Relaxed structures from a DFT study of interstitial Fe at the perfect 60° dislocation in Si (Fd-3m)

They can include metastable forms and reference structures, such as a clean host or a free molecule. Learned potentials proposed many of the starting structures, and made any amorphous part.

The defect in the dipole's cell (FeSi576, net moment 2 μB), relaxed in r2SCAN:
577
Lattice="18.2425 -18.9558 -1.0481 21.6862 18.9558 0.6063 0 0 15.3992" pbc="T T T"
Si 23.811 -0.394 -0.225
Si 25.949 0.517 -0.237
Si 17.625 -2.761 -0.063
Si 24.23 -2.769 -0.052
Fe 26.28 -1.792 -0.096
Si 19.821 -16.201 0.009
Si 22.107 -15.402 0.022
Si 15.476 -3.598 0.006
Si 22.048 -3.578 -0.029
Si 15.479 -15.434 0.066
Si 15.635 -13.083 0.134
Si 22.274 -13.033 0.071
Si 17.841 -12.252 0.088
Si 24.548 -12.27 0.112
Si 17.889 -9.893 0.106
Si 24.596 -9.875 0.108
Si 20.1 -9.089 0.081
Si 13.5 -6.834 0.144
Si 20.047 -6.726 0.05
Si 26.85 -6.653 0.121
Si 15.641 -5.951 0.086
Si 22.263 -5.939 0.052
Si 11.298 -3.179 0.141
Si 13.54 -9.152 0.174
Si 26.853 -9.077 0.167
Si 29.099 -5.765 0.199
Si 29.119 -3.315 0.163
Si 11.34 -9.883 0.342
Si 10.892 -0.931 0.33
Si 31.552 -2.633 0.362
Si 32.224 -0.321 0.447
Si 9.128 -6.143 0.481
Si 38.793 -0.425 0.511
Si 34.501 0.398 0.518
Si 6.913 -6.783 0.604
Si 9.144 -3.857 0.587
Si 34.946 2.733 0.728
Si 4.99 -2.747 0.755
Si 30.792 3.838 0.896
Si 33.023 6.767 0.879
Si 5.434 -0.411 0.968
Si 7.709 0.309 1.038
Si 1.144 0.412 0.973
Si 30.808 6.125 1.001
Si 29.024 0.91 1.138
Si 8.4 2.619 1.133
Si 28.597 9.867 1.14
Si 28.637 3.159 1.339
Si 10.842 3.289 1.341
Si 10.841 5.742 1.296
Si 26.438 6.819 1.336
Si 13.088 9.058 1.318
Si 26.398 9.137 1.307
Si 24.302 13.068 1.348
Si 17.676 5.912 1.432
Si 24.293 5.944 1.394
Si 13.095 6.633 1.36
Si 19.888 6.709 1.429
Si 19.837 9.073 1.4
Si 15.344 9.861 1.375
Si 22.047 9.879 1.376
Si 22.096 12.238 1.395
Si 15.392 12.256 1.374
Si 17.666 13.02 1.414
Si 24.457 15.419 1.418
Si 15.622 2.725 1.494
Si 22.308 2.743 1.535
Si 17.83 3.546 1.512
Si 24.452 3.592 1.485
Si 17.833 15.388 1.465
Si 20.118 16.187 1.476
Si 13.975 -0.458 1.673
Si 20.546 -0.407 1.719
Si 16.114 0.388 1.66
Si 22.73 0.401 1.716
Si 27.196 -0.347 1.759
Si 18.756 -15.399 1.946
Si 18.747 -3.569 1.882
Si 25.584 -3.485 1.928
Si 14.375 -2.809 1.925
Si 20.926 -2.754 1.882
Si 16.519 -16.238 1.969
Si 18.929 -13.038 2.002
Si 21.169 -12.236 1.996
Si 21.223 -9.867 2.006
Si 16.795 -9.099 2.036
Si 23.463 -9.077 2.024
Si 16.738 -6.746 2.012
Si 23.433 -6.695 1.988
Si 18.922 -5.929 1.968
Si 25.67 -5.873 2.016
Si 12.364 -3.908 2.046
Si 27.828 -2.625 2.045
Si 14.574 -12.264 2.067
Si 14.611 -9.927 2.095
Si 27.976 -9.923 2.113
Si 30.234 -6.626 2.146
Si 12.435 -6.191 2.122
Si 32.522 -5.883 2.249
Si 10.236 -9.164 2.305
Si 32.647 -3.496 2.293
Si 31.154 0.708 2.266
Si 10.23 -6.864 2.366
Si 34.992 -2.762 2.352
Si 35.499 -0.43 2.438
Si 8.125 -2.952 2.547
Si 37.769 0.381 2.455
Si 5.865 -5.963 2.552
Si 5.938 -3.637 2.648
Si 33.952 3.611 2.671
Si 10.846 -0.899 2.775
Si 31.747 2.931 2.762
Si 34.054 5.941 2.775
Si 2.188 -0.398 2.898
Si 4.477 0.405 2.937
Si 8.568 -0.67 2.958
Si 4.952 2.742 2.994
Si 29.715 6.827 2.975
Si 29.697 9.13 3.036
Si 7.299 3.464 3.06
Si 7.42 5.856 3.093
Si 27.549 6.048 3.241
Si 9.709 6.597 3.198
Si 11.965 9.898 3.226
Si 25.309 9.937 3.226
Si 12.149 2.623 3.321
Si 14.286 5.876 3.306
Si 16.521 6.691 3.344
Si 23.189 6.731 3.319
Si 16.482 9.071 3.31
Si 23.136 9.085 3.295
Si 18.721 9.859 3.325
Si 18.774 12.227 3.336
Si 25.345 12.262 3.259
Si 21.014 13.029 3.331
Si 25.561 2.787 3.413
Si 14.396 3.493 3.383
Si 21.175 3.556 3.441
Si 27.644 3.723 3.369
Si 21.007 5.916 3.359
Si 21.19 15.39 3.39
Si 23.433 16.22 3.372
Si 12.69 0.305 3.501
Si 18.992 2.748 3.459
Si 17.224 -0.423 3.626
Si 19.388 0.402 3.617
Si 23.923 -0.393 3.67
Si 26.09 0.473 3.668
Si 22.12 -3.554 3.81
Si 17.63 -2.767 3.797
Si 24.339 -2.735 3.816
Si 19.821 -16.197 3.86
Si 15.464 -15.433 3.902
Si 22.103 -15.395 3.871
Si 22.272 -13.029 3.92
Si 17.84 -12.252 3.935
Si 20.102 -9.085 3.929
Si 20.053 -6.719 3.896
Si 15.64 -5.958 3.941
Si 22.267 -5.921 3.896
Si 15.485 -3.603 3.852
Si 11.221 -3 3.855
Si 15.63 -13.078 3.972
Si 24.546 -12.267 3.959
Si 17.89 -9.891 3.954
Si 24.595 -9.875 3.957
Si 26.851 -9.075 4.017
Si 13.512 -6.874 4.049
Si 26.844 -6.65 3.97
Si 29.099 -5.776 4.048
Si 29.11 -3.334 4.02
Si 13.543 -9.184 4.053
Si 11.337 -9.906 4.197
Si 31.52 -2.644 4.205
Si 32.055 -0.304 4.207
Si 9.137 -6.098 4.319
Si 34.4 0.408 4.325
Si 6.923 -6.757 4.445
Si 9.136 -3.799 4.411
Si 38.804 -0.431 4.367
Si 5.015 -2.748 4.622
Si 34.922 2.733 4.562
Si 33.014 6.741 4.737
Si 1.132 0.418 4.817
Si 30.8 3.783 4.77
Si 5.535 -0.423 4.859
Si 30.8 6.081 4.862
Si 7.879 0.288 4.975
Si 8.433 2.625 4.993
Si 28.6 9.89 4.984
Si 26.424 6.858 5.13
Si 26.394 9.169 5.127
Si 10.857 3.296 5.2
Si 10.848 5.747 5.151
Si 24.297 5.941 5.236
Si 13.099 6.634 5.213
Si 13.09 9.058 5.171
Si 15.345 9.859 5.228
Si 22.048 9.879 5.227
Si 22.098 12.24 5.248
Si 15.394 12.251 5.228
Si 24.308 13.064 5.21
Si 15.611 2.724 5.341
Si 28.715 2.983 5.323
Si 24.449 3.585 5.323
Si 17.673 5.908 5.283
Si 19.886 6.706 5.281
Si 19.836 9.072 5.251
Si 17.667 13.015 5.265
Si 17.837 15.381 5.317
Si 24.473 15.419 5.282
Si 20.119 16.184 5.325
Si 22.302 2.753 5.378
Si 17.826 3.541 5.363
Si 13.844 -0.503 5.495
Si 16.01 0.376 5.494
Si 22.713 0.41 5.538
Si 20.551 -0.414 5.551
Si 18.764 -3.572 5.729
Si 20.948 -2.761 5.713
Si 27.247 -0.321 5.669
Si 16.504 -16.234 5.812
Si 18.748 -15.403 5.794
Si 21.165 -12.241 5.848
Si 23.418 -6.705 5.836
Si 18.932 -5.93 5.817
Si 12.29 -3.74 5.809
Si 25.541 -3.508 5.786
Si 14.376 -2.812 5.763
Si 18.924 -13.042 5.852
Si 14.593 -12.277 5.923
Si 21.217 -9.873 5.856
Si 16.801 -9.096 5.887
Si 23.456 -9.085 5.873
Si 16.748 -6.742 5.862
Si 12.387 -6.065 5.938
Si 25.653 -5.89 5.873
Si 27.789 -2.64 5.871
Si 14.629 -9.951 5.955
Si 27.976 -9.917 5.962
Si 30.234 -6.621 5.998
Si 10.24 -9.146 6.145
Si 32.521 -5.873 6.096
Si 32.647 -3.481 6.136
Si 10.221 -6.844 6.205
Si 34.991 -2.757 6.195
Si 35.459 -0.419 6.248
Si 31.367 0.654 6.224
Si 37.748 0.384 6.286
Si 5.883 -5.958 6.407
Si 8.186 -2.951 6.42
Si 29.089 0.882 6.402
Si 5.983 -3.628 6.512
Si 33.998 3.621 6.535
Si 31.811 2.936 6.635
Si 34.072 5.948 6.63
Si 2.168 -0.394 6.729
Si 4.438 0.417 6.747
Si 4.951 2.748 6.836
Si 29.707 6.848 6.814
Si 8.769 -0.727 6.916
Si 7.299 3.479 6.9
Si 7.419 5.866 6.939
Si 29.701 9.148 6.876
Si 9.709 6.604 7.047
Si 27.571 3.893 7.131
Si 27.501 6.175 7.057
Si 23.142 9.085 7.143
Si 11.966 9.901 7.078
Si 25.326 9.912 7.085
Si 25.362 12.249 7.115
Si 12.152 2.592 7.18
Si 14.393 3.483 7.237
Si 14.283 5.868 7.16
Si 21.014 5.916 7.209
Si 16.517 6.686 7.195
Si 23.198 6.731 7.165
Si 16.48 9.066 7.161
Si 18.718 9.857 7.175
Si 18.771 12.225 7.188
Si 21.009 13.026 7.182
Si 21.182 15.386 7.24
Si 23.419 16.225 7.215
Si 18.995 2.748 7.307
Si 25.558 2.794 7.25
Si 21.179 3.556 7.292
Si 17.22 -0.42 7.441
Si 12.753 0.278 7.424
Si 19.395 0.4 7.447
Si 23.822 -0.403 7.503
Si 25.96 0.444 7.496
Si 17.627 -2.762 7.634
Si 19.82 -16.201 7.708
Si 22.107 -15.402 7.721
Si 20.05 -6.723 7.749
Si 22.261 -5.925 7.748
Si 15.477 -3.598 7.704
Si 22.105 -3.56 7.662
Si 24.312 -2.74 7.674
Si 15.48 -15.434 7.766
Si 15.635 -13.082 7.834
Si 22.273 -13.034 7.77
Si 17.841 -12.251 7.787
Si 24.547 -12.27 7.811
Si 17.89 -9.891 7.805
Si 24.594 -9.875 7.808
Si 20.101 -9.086 7.781
Si 13.5 -6.834 7.844
Si 26.843 -6.647 7.823
Si 15.642 -5.951 7.785
Si 11.298 -3.18 7.841
Si 13.54 -9.152 7.873
Si 26.85 -9.074 7.868
Si 29.096 -5.758 7.894
Si 29.091 -3.302 7.858
Si 11.341 -9.882 8.041
Si 10.892 -0.931 8.029
Si 31.536 -2.634 8.058
Si 32.226 -0.324 8.146
Si 9.128 -6.143 8.181
Si 38.792 -0.425 8.212
Si 34.501 0.397 8.217
Si 6.913 -6.784 8.303
Si 9.143 -3.857 8.286
Si 34.946 2.732 8.428
Si 4.991 -2.747 8.455
Si 30.792 3.841 8.594
Si 33.024 6.768 8.578
Si 5.434 -0.411 8.668
Si 7.709 0.309 8.738
Si 1.144 0.412 8.673
Si 30.809 6.127 8.699
Si 29.04 0.915 8.849
Si 8.4 2.619 8.832
Si 28.597 9.866 8.839
Si 28.637 3.164 9.035
Si 10.842 3.288 9.041
Si 10.842 5.742 8.996
Si 26.436 6.819 9.034
Si 13.088 9.058 9.021
Si 26.397 9.137 9.006
Si 24.302 13.068 9.048
Si 17.677 5.912 9.131
Si 24.294 5.939 9.09
Si 13.095 6.632 9.062
Si 19.887 6.711 9.126
Si 19.837 9.074 9.099
Si 15.344 9.861 9.076
Si 22.048 9.878 9.074
Si 22.097 12.237 9.094
Si 15.391 12.256 9.077
Si 17.665 13.02 9.115
Si 24.458 15.419 9.118
Si 15.622 2.724 9.193
Si 22.306 2.75 9.232
Si 17.83 3.547 9.211
Si 24.454 3.588 9.167
Si 17.833 15.388 9.167
Si 20.118 16.188 9.177
Si 13.975 -0.459 9.372
Si 20.535 -0.413 9.419
Si 16.113 0.387 9.359
Si 22.71 0.408 9.415
Si 27.175 -0.29 9.45
Si 18.755 -15.4 9.645
Si 18.753 -3.569 9.575
Si 25.537 -3.495 9.635
Si 14.376 -2.809 9.623
Si 20.935 -2.76 9.563
Si 16.519 -16.238 9.669
Si 18.928 -13.039 9.701
Si 21.167 -12.238 9.696
Si 21.22 -9.87 9.705
Si 16.795 -9.099 9.736
Si 23.457 -9.08 9.723
Si 16.738 -6.745 9.711
Si 23.42 -6.7 9.685
Si 18.922 -5.929 9.666
Si 25.654 -5.881 9.724
Si 12.364 -3.908 9.745
Si 27.774 -2.602 9.717
Si 14.575 -12.263 9.767
Si 14.611 -9.926 9.795
Si 27.975 -9.923 9.811
Si 30.227 -6.616 9.846
Si 12.436 -6.191 9.821
Si 32.518 -5.88 9.949
Si 10.237 -9.164 10.004
Si 32.634 -3.493 9.991
Si 31.163 0.71 9.967
Si 10.23 -6.864 10.066
Si 34.984 -2.762 10.051
Si 35.498 -0.431 10.138
Si 8.125 -2.952 10.246
Si 37.768 0.38 10.155
Si 5.865 -5.963 10.251
Si 5.939 -3.637 10.348
Si 33.953 3.612 10.37
Si 10.846 -0.899 10.474
Si 31.749 2.935 10.46
Si 34.055 5.943 10.474
Si 2.188 -0.398 10.598
Si 4.477 0.405 10.636
Si 8.568 -0.67 10.658
Si 4.952 2.742 10.694
Si 29.715 6.827 10.675
Si 29.698 9.13 10.735
Si 7.299 3.464 10.759
Si 7.42 5.856 10.793
Si 27.549 6.049 10.939
Si 9.709 6.598 10.897
Si 11.962 9.903 10.926
Si 25.309 9.937 10.925
Si 12.15 2.623 11.021
Si 14.287 5.875 11.007
Si 16.521 6.691 11.044
Si 23.189 6.731 11.014
Si 16.483 9.071 11.01
Si 23.137 9.085 10.993
Si 18.722 9.859 11.025
Si 18.774 12.227 11.036
Si 25.345 12.263 10.959
Si 21.014 13.029 11.031
Si 25.551 2.802 11.108
Si 14.397 3.492 11.083
Si 21.173 3.564 11.136
Si 27.64 3.724 11.065
Si 21.005 5.921 11.057
Si 21.191 15.389 11.09
Si 23.434 16.22 11.072
Si 12.69 0.304 11.2
Si 18.992 2.749 11.157
Si 17.221 -0.423 11.326
Si 19.383 0.402 11.316
Si 23.912 -0.388 11.358
Si 26.072 0.493 11.369
Si 15.486 -3.603 11.55
Si 22.104 -3.554 11.506
Si 17.632 -2.767 11.491
Si 24.312 -2.732 11.521
Si 19.82 -16.198 11.559
Si 15.463 -15.433 11.602
Si 22.103 -15.395 11.57
Si 22.271 -13.029 11.619
Si 17.839 -12.252 11.635
Si 20.101 -9.085 11.629
Si 20.051 -6.72 11.596
Si 15.641 -5.958 11.641
Si 22.264 -5.921 11.597
Si 11.222 -2.999 11.555
Si 15.629 -13.078 11.672
Si 24.545 -12.267 11.658
Si 17.889 -9.892 11.654
Si 24.593 -9.875 11.656
Si 26.849 -9.077 11.715
Si 13.513 -6.874 11.748
Si 26.838 -6.652 11.672
Si 29.086 -5.761 11.745
Si 29.066 -3.305 11.708
Si 13.543 -9.184 11.753
Si 11.337 -9.906 11.896
Si 31.501 -2.637 11.902
Si 32.056 -0.303 11.908
Si 9.138 -6.097 12.018
Si 34.4 0.409 12.026
Si 6.924 -6.756 12.145
Si 9.137 -3.799 12.11
Si 38.804 -0.431 12.067
Si 5.016 -2.748 12.321
Si 34.921 2.733 12.262
Si 33.014 6.741 12.436
Si 1.132 0.418 12.517
Si 30.8 3.782 12.469
Si 5.535 -0.423 12.558
Si 30.8 6.081 12.561
Si 7.88 0.288 12.675
Si 8.433 2.625 12.693
Si 28.601 9.891 12.684
Si 10.848 5.747 12.85
Si 26.426 6.86 12.828
Si 26.394 9.171 12.826
Si 10.857 3.297 12.899
Si 24.295 5.951 12.937
Si 13.098 6.636 12.911
Si 13.089 9.061 12.869
Si 15.345 9.86 12.927
Si 22.048 9.879 12.926
Si 22.098 12.239 12.947
Si 15.393 12.252 12.927
Si 24.309 13.064 12.91
Si 15.612 2.724 13.041
Si 28.714 2.979 13.014
Si 24.441 3.598 13.016
Si 17.673 5.908 12.983
Si 19.886 6.706 12.982
Si 19.837 9.071 12.952
Si 17.666 13.015 12.964
Si 17.835 15.381 13.014
Si 24.474 15.418 12.981
Si 20.117 16.184 13.024
Si 22.296 2.761 13.072
Si 17.827 3.541 13.062
Si 13.844 -0.503 13.195
Si 16.01 0.376 13.195
Si 22.71 0.421 13.222
Si 20.549 -0.408 13.251
Si 27.239 -0.31 13.337
Si 18.756 -3.571 13.43
Si 20.936 -2.756 13.406
Si 16.504 -16.234 13.511
Si 18.748 -15.403 13.494
Si 21.164 -12.242 13.547
Si 23.422 -6.704 13.535
Si 18.931 -5.93 13.517
Si 12.292 -3.739 13.508
Si 25.513 -3.516 13.463
Si 14.378 -2.812 13.462
Si 18.924 -13.042 13.551
Si 14.592 -12.277 13.622
Si 21.217 -9.873 13.556
Si 16.801 -9.097 13.587
Si 23.456 -9.085 13.573
Si 16.747 -6.742 13.562
Si 12.388 -6.064 13.638
Si 25.658 -5.891 13.579
Si 27.771 -2.637 13.599
Si 14.629 -9.951 13.655
Si 27.976 -9.918 13.66
Si 30.23 -6.614 13.693
Si 10.241 -9.145 13.845
Si 32.519 -5.871 13.793
Si 32.642 -3.479 13.83
Si 10.222 -6.842 13.905
Si 34.988 -2.757 13.892
Si 35.458 -0.419 13.949
Si 31.361 0.652 13.924
Si 37.748 0.384 13.986
Si 5.883 -5.958 14.107
Si 8.187 -2.951 14.12
Si 29.078 0.88 14.099
Si 5.983 -3.628 14.212
Si 33.995 3.62 14.235
Si 31.808 2.934 14.335
Si 34.071 5.947 14.33
Si 2.168 -0.394 14.428
Si 4.438 0.417 14.446
Si 4.951 2.748 14.535
Si 29.711 6.851 14.514
Si 8.769 -0.727 14.615
Si 7.299 3.48 14.6
Si 7.419 5.866 14.638
Si 29.703 9.151 14.576
Si 9.709 6.604 14.745
Si 27.592 3.902 14.829
Si 27.504 6.183 14.756
Si 23.142 9.087 14.844
Si 11.964 9.906 14.774
Si 25.326 9.912 14.785
Si 25.363 12.248 14.815
Si 12.152 2.592 14.88
Si 14.393 3.483 14.936
Si 14.283 5.868 14.858
Si 21.014 5.915 14.911
Si 16.517 6.686 14.895
Si 23.197 6.734 14.867
Si 16.48 9.066 14.86
Si 18.718 9.857 14.875
Si 18.771 12.224 14.886
Si 21.01 13.026 14.88
Si 21.182 15.386 14.938
Si 23.419 16.224 14.914
Si 18.995 2.749 15.008
Si 25.56 2.849 14.956
Si 21.18 3.555 14.994
Si 17.221 -0.419 15.143
Si 12.753 0.278 15.124
Si 19.397 0.402 15.148
